Relaxed structures: Sc7Rh2Se2

The outermost plane of Rh on both faces of a (010) film of Sc7Rh2Se2 was replaced by Co, Ru or Ir. The film has 22 atoms in its cell. They relaxed, at the in-plane lattice that an earlier step gave it.

A (010) film of Sc7Rh2Se2, about 14 Å thick (on the ordered crystal's own axes), relaxed in PBEsol:
22
Lattice="3.6094 0 0 0 8.5073 0 0 0 26.7031" pbc="T T F"
Rh 1.805 3.702 7.195
Sc 0 5.424 7.188
Sc 0 2.093 7.996
Sc 1.805 7.863 8.164
Sc 1.805 4.277 9.765
Se 0 6.485 9.767
Se 1.805 1.355 9.937
Sc 1.805 7.724 11.561
Sc 0 2.144 11.852
Sc 0 5.304 12.341
Rh 1.805 3.682 13.216
Rh 0 7.936 13.487
Sc 1.805 1.051 14.362
Sc 1.805 6.398 14.851
Sc 0 3.471 15.142
Se 0 5.608 16.766
Sc 0 0.023 16.938
Se 1.805 2.232 16.936
Sc 0 3.609 18.539
Sc 1.805 6.347 18.707
Sc 1.805 1.171 19.515
Rh 0 7.956 19.508

A (010) film of Sc7Rh2Se2, about 14 Å thick (on the ordered crystal's own axes), relaxed in r2SCAN:
22
Lattice="3.6094 0 0 0 8.5073 0 0 0 26.7031" pbc="T T F"
Rh 1.805 3.699 7.063
Sc 0 5.428 7.053
Sc 0 2.111 7.916
Sc 1.805 7.874 8.054
Sc 1.805 4.288 9.691
Se 0 6.484 9.688
Se 1.805 1.345 9.883
Sc 1.805 7.712 11.528
Sc 0 2.148 11.825
Sc 0 5.286 12.317
Rh 1.805 3.679 13.245
Rh 0 7.932 13.458
Sc 1.805 1.033 14.386
Sc 1.805 6.402 14.878
Sc 0 3.458 15.175
Se 0 5.599 16.82
Sc 0 0.035 17.012
Se 1.805 2.231 17.015
Sc 0 3.621 18.649
Sc 1.805 6.365 18.787
Rh 0 7.952 19.64
Sc 1.805 1.174 19.651

A (010) film of Sc7Rh2Se2, about 14 Å thick (on the ordered crystal's own axes), with Co for the outermost Rh, spin-polarized, relaxed in PBEsol:
22
Lattice="3.6094 0 0 0 8.5073 0 0 0 25.3265" pbc="T T F"
Sc 0 5.324 6.515
Co 1.805 3.753 6.715
Sc 0 2.153 7.277
Sc 1.805 7.83 7.478
Sc 1.805 4.275 9.088
Se 0 6.487 9.088
Se 1.805 1.365 9.22
Sc 1.805 7.733 10.866
Sc 0 2.134 11.166
Sc 0 5.313 11.658
Rh 1.805 3.687 12.525
Rh 0 7.941 12.801
Sc 1.805 1.059 13.669
Sc 1.805 6.388 14.161
Sc 0 3.479 14.46
Se 0 5.619 16.107
Sc 0 0.021 16.239
Se 1.805 2.234 16.238
Sc 0 3.576 17.848
Sc 1.805 6.407 18.049
Co 0 8.006 18.612
Sc 1.805 1.07 18.811

A (010) film of Sc7Rh2Se2, about 14 Å thick (on the ordered crystal's own axes), with Co for the outermost Rh, spin-polarized, relaxed in r2SCAN:
22
Lattice="3.6094 0 0 0 8.5073 0 0 0 25.3265" pbc="T T F"
Sc 0 5.314 6.376
Co 1.805 3.731 6.55
Sc 0 2.169 7.245
Sc 1.805 7.87 7.332
Sc 1.805 4.297 8.996
Se 0 6.5 8.989
Se 1.805 1.348 9.188
Sc 1.805 7.714 10.827
Sc 0 2.139 11.153
Sc 0 5.282 11.617
Rh 1.805 3.689 12.574
Rh 0 7.943 12.752
Sc 1.805 1.029 13.709
Sc 1.805 6.393 14.174
Sc 0 3.46 14.5
Se 0 5.602 16.138
Sc 0 0.044 16.33
Se 1.805 2.247 16.337
Sc 0 3.617 17.994
Sc 1.805 6.422 18.082
Co 0 7.985 18.776
Sc 1.805 1.06 18.95

A (010) film of Sc7Rh2Se2, about 14 Å thick (on the ordered crystal's own axes), with Ru for the outermost Rh, relaxed in PBEsol:
22
Lattice="3.6094 0 0 0 8.5073 0 0 0 25.3265" pbc="T T F"
Ru 1.805 3.734 6.492
Sc 0 5.421 6.479
Sc 0 2.129 7.296
Sc 1.805 7.872 7.483
Sc 1.805 4.257 9.024
Se 0 6.48 9.086
Se 1.805 1.354 9.25
Sc 1.805 7.725 10.868
Sc 0 2.122 11.176
Sc 0 5.289 11.642
Rh 1.805 3.671 12.529
Rh 0 7.925 12.798
Sc 1.805 1.035 13.684
Sc 1.805 6.376 14.151
Sc 0 3.471 14.458
Se 0 5.607 16.077
Se 1.805 2.226 16.24
Sc 0 0.004 16.303
Sc 0 3.618 17.844
Sc 1.805 6.383 18.03
Sc 1.805 1.167 18.847
Ru 0 7.988 18.835

A (010) film of Sc7Rh2Se2, about 14 Å thick (on the ordered crystal's own axes), with Ru for the outermost Rh, relaxed in r2SCAN:
22
Lattice="3.6094 0 0 0 8.5073 0 0 0 25.3265" pbc="T T F"
Ru 1.805 3.714 6.321
Sc 0 5.407 6.358
Sc 0 2.165 7.238
Sc 1.805 7.893 7.368
Sc 1.805 4.272 8.954
Se 0 6.482 9.005
Se 1.805 1.342 9.203
Sc 1.805 7.711 10.836
Sc 0 2.13 11.148
Sc 0 5.269 11.617
Rh 1.805 3.669 12.561
Rh 0 7.923 12.766
Sc 1.805 1.016 13.709
Sc 1.805 6.384 14.178
Sc 0 3.457 14.491
Se 0 5.596 16.123
Se 1.805 2.228 16.321
Sc 0 0.018 16.373
Sc 0 3.639 17.958
Sc 1.805 6.419 18.088
Sc 1.805 1.153 18.969
Ru 0 7.968 19.005

A (010) film of Sc7Rh2Se2, about 14 Å thick (on the ordered crystal's own axes), with Ir for the outermost Rh, relaxed in PBEsol:
22
Lattice="3.6094 0 0 0 8.5073 0 0 0 25.3265" pbc="T T F"
Sc 0 5.455 6.444
Ir 1.805 3.724 6.561
Sc 0 2.063 7.271
Sc 1.805 7.852 7.497
Sc 1.805 4.279 9.058
Se 0 6.478 9.081
Se 1.805 1.355 9.244
Sc 1.805 7.723 10.871
Sc 0 2.141 11.166
Sc 0 5.301 11.653
Rh 1.805 3.682 12.528
Rh 0 7.935 12.798
Sc 1.805 1.048 13.673
Sc 1.805 6.395 14.161
Sc 0 3.47 14.455
Se 0 5.609 16.082
Se 1.805 2.224 16.246
Sc 0 0.026 16.268
Sc 0 3.598 17.829
Sc 1.805 6.316 18.055
Ir 0 7.978 18.765
Sc 1.805 1.201 18.882

A (010) film of Sc7Rh2Se2, about 14 Å thick (on the ordered crystal's own axes), with Ir for the outermost Rh, relaxed in r2SCAN:
22
Lattice="3.6094 0 0 0 8.5073 0 0 0 25.3265" pbc="T T F"
Sc 0 5.46 6.296
Ir 1.805 3.727 6.447
Sc 0 2.073 7.18
Sc 1.805 7.856 7.397
Sc 1.805 4.29 8.976
Se 0 6.478 9.008
Se 1.805 1.344 9.19
Sc 1.805 7.714 10.844
Sc 0 2.146 11.14
Sc 0 5.284 11.627
Rh 1.805 3.684 12.558
Rh 0 7.937 12.769
Sc 1.805 1.03 13.7
Sc 1.805 6.399 14.186
Sc 0 3.46 14.483
Se 0 5.597 16.137
Se 1.805 2.224 16.319
Sc 0 0.037 16.351
Sc 0 3.602 17.93
Sc 1.805 6.327 18.147
Ir 0 7.98 18.879
Sc 1.805 1.207 19.031
